Relaxed structures: K0.5Na0.5SbO3/SrTiO3 on La0.5Y0.5Ga0.25Sc0.75O3(001)

Each layer is strained to the substrate's lattice, and an alloy is one ordered cell. In a superlattice, the layers' middles were held while the interfaces relaxed.

Bulk K0.5Na0.5SbO3, strained in its (001) plane, started from a⁻a⁻c⁺ tilts (K0.5Na0.5SbO3), relaxed in r2SCAN:
{"group": "P2_1/m", "cell": {"a": 5.6, "b": 7.802, "c": 5.6, "beta": 90.0}, "sites": [["K", "2e", 0.4949, 0.25, 0.0053], ["Na", "2e", 0.009, 0.75, 0.4906], ["O", "2e", 0.0293, 0.75, 0.0494], ["O", "2e", 0.4499, 0.75, 0.4713], ["O", "4f", 0.2219, 0.037, 0.2781], ["O", "4f", 0.2702, 0.0004, 0.7702], ["Sb", "2a", 0, 0, 0], ["Sb", "2d", 0.5, 0, 0.5]]}

Bulk K0.5Na0.5SbO3, strained in its (001) plane, started from a⁻a⁻c⁻ tilts (K0.5Na0.5SbO3), relaxed in r2SCAN:
{"group": "Pmma", "cell": {"a": 7.783, "b": 5.6, "c": 5.6}, "sites": [["K", "2e", 0.25, 0, 0.4998], ["Na", "2f", 0.25, 0.5, 0.0052], ["O", "2e", 0.25, 0, 0.9536], ["O", "2f", 0.25, 0.5, 0.5676], ["O", "8l", 0.0297, 0.2548, 0.2454], ["Sb", "2a", 0, 0, 0], ["Sb", "2d", 0, 0.5, 0.5]]}

A superlattice of the two layers (5 K, 6 Na, 72 O, 11 Sb, 13 Sr and 13 Ti atoms), relaxed in r2SCAN:
120
Lattice="5.6 0 0 0 5.6 0 0 0 46.6155" pbc="T T T"
Sb 0.015 0.001 0.031
Ti 2.824 2.802 0.056
O 4.272 4.133 0.125
O 2.631 2.689 1.944
K 2.83 5.586 1.907
O 0.145 0.258 1.97
Na 0.044 2.753 1.975
O 4.366 4.047 3.631
Sb 5.599 0.003 3.915
O 4.082 1.282 3.907
Sb 2.801 2.804 3.896
O 1.518 4.324 3.884
O 1.233 1.569 4.173
K 2.769 0.031 5.847
Na 5.545 2.852 5.845
O 3.072 2.962 5.851
O 5.443 5.321 5.859
O 1.243 1.557 7.513
Sb 0 0 7.802
O 4.087 1.287 7.805
Sb 2.8 2.8 7.802
O 1.513 4.313 7.799
O 4.357 4.043 8.091
O 0.164 0.277 9.752
O 2.52 2.639 9.752
Na 0.05 2.747 9.752
K 2.829 5.57 9.752
O 4.357 4.043 11.414
Sb 0 0 11.703
O 4.087 1.287 11.7
Sb 2.8 2.8 11.703
O 1.513 4.313 11.706
O 1.243 1.557 11.991
K 2.771 0.03 13.653
Na 5.55 2.853 13.653
O 3.08 2.961 13.653
O 5.436 5.323 13.653
O 1.243 1.554 15.315
O 4.092 1.293 15.619
Sb 2.798 2.799 15.602
O 1.506 4.306 15.596
Sb 0 5.597 15.602
O 4.352 4.045 15.887
Na 0.055 2.727 17.49
K 2.832 5.557 17.543
O 0.176 0.276 17.556
O 2.498 2.648 17.557
O 4.425 3.976 19.174
O 4.01 1.182 19.533
Sb 2.826 2.793 19.505
Sb 0.007 5.58 19.508
O 1.618 4.389 19.597
O 1.258 1.542 19.833
O 3.047 2.919 21.428
O 5.411 5.386 21.43
Sr 2.794 0.055 21.592
Na 5.588 2.894 21.63
O 1.368 1.372 23.249
Ti 0 0.111 23.398
Ti 2.805 2.921 23.41
O 1.432 4.189 23.373
O 4.178 1.336 23.464
O 4.177 4.174 23.592
Sr 2.791 0.018 25.338
O 0.148 0.068 25.324
O 2.652 2.727 25.325
Sr 0.003 2.813 25.301
O 4.191 4.255 27.138
O 4.221 1.456 27.194
Ti 2.795 2.716 27.264
O 1.378 4.215 27.332
Ti 5.592 5.527 27.258
O 1.433 1.412 27.398
O 5.46 0 29.198
O 2.944 2.842 29.2
Sr 5.596 2.77 29.198
Sr 2.801 5.563 29.201
O 1.4 1.4 31.036
O 1.4 4.2 31.036
Ti 0 0 31.132
Ti 2.8 2.8 31.132
O 4.2 1.4 31.228
O 4.2 4.2 31.228
O 0.139 0 33.068
Sr 2.798 0 33.068
Sr 0.002 2.8 33.068
O 2.661 2.8 33.068
O 4.2 1.4 34.907
O 4.2 4.2 34.907
Ti 0 0 35.003
Ti 2.8 2.8 35.003
O 1.4 1.4 35.099
O 1.4 4.2 35.099
Sr 2.802 0 36.938
O 5.461 0 36.938
O 2.939 2.8 36.938
Sr 5.598 2.8 36.938
O 1.405 1.426 38.76
O 1.393 4.231 38.799
Ti 2.801 2.729 38.882
Ti 5.598 5.541 38.858
O 4.203 1.43 38.952
O 4.206 4.235 38.983
O 0.134 0.05 40.812
Sr 2.802 0.008 40.803
O 2.666 2.749 40.804
Sr 0.01 2.806 40.802
O 4.195 4.17 42.599
Ti 0.015 0.078 42.712
O 4.205 1.367 42.696
Ti 2.812 2.889 42.765
O 1.405 4.176 42.775
O 1.388 1.368 42.871
Sr 2.811 0.031 44.651
Sr 0.001 2.831 44.67
O 2.922 2.877 44.682
O 5.46 5.474 44.676
O 1.384 1.416 46.374
O 4.18 1.372 46.541
O 1.44 4.222 46.525
